Relaxed crystal structures

MgNiO2 (I41/amd), relaxed in r2SCAN+U:
{"group": "I4_1/amd", "origin": 2, "cell": {"a": 4.191, "c": 8.371}, "sites": [["Ni", "4a", 0, 0.75, 0.125], ["Mg", "4b", 0, 0.25, 0.375], ["O", "8e", 0, 0.25, 0.1256]]}

LiNiO2 (C2/m), relaxed in r2SCAN+U:
{"group": "C2/m", "cell": {"a": 5.126, "b": 2.774, "c": 5.091, "beta": 112.36}, "sites": [["Ni", "2a", 0, 0, 0], ["Li", "2d", 0, 0.5, 0.5], ["O", "4i", 0.2741, 0, 0.7736]]}

SrNiO2 (Pmmn), relaxed in r2SCAN+U:
{"group": "Pmmn", "origin": 2, "cell": {"a": 3.369, "b": 4.047, "c": 7.719}, "sites": [["Sr", "2a", 0.25, 0.25, 0.1701], ["Ni", "2a", 0.25, 0.25, 0.5904], ["O", "2a", 0.25, 0.25, 0.8484], ["O", "2b", 0.25, 0.75, 0.5712]]}

MgNiO2 (R-3m), relaxed in r2SCAN+U:
{"group": "R-3m", "cell": {"a": 2.972, "c": 28.911}, "sites": [["Ni", "6c", 0, 0, 0.125], ["Mg", "6c", 0, 0, 0.3754], ["O", "3a", 0, 0, 0], ["O", "3b", 0, 0, 0.5], ["O", "6c", 0, 0, 0.2503]]}
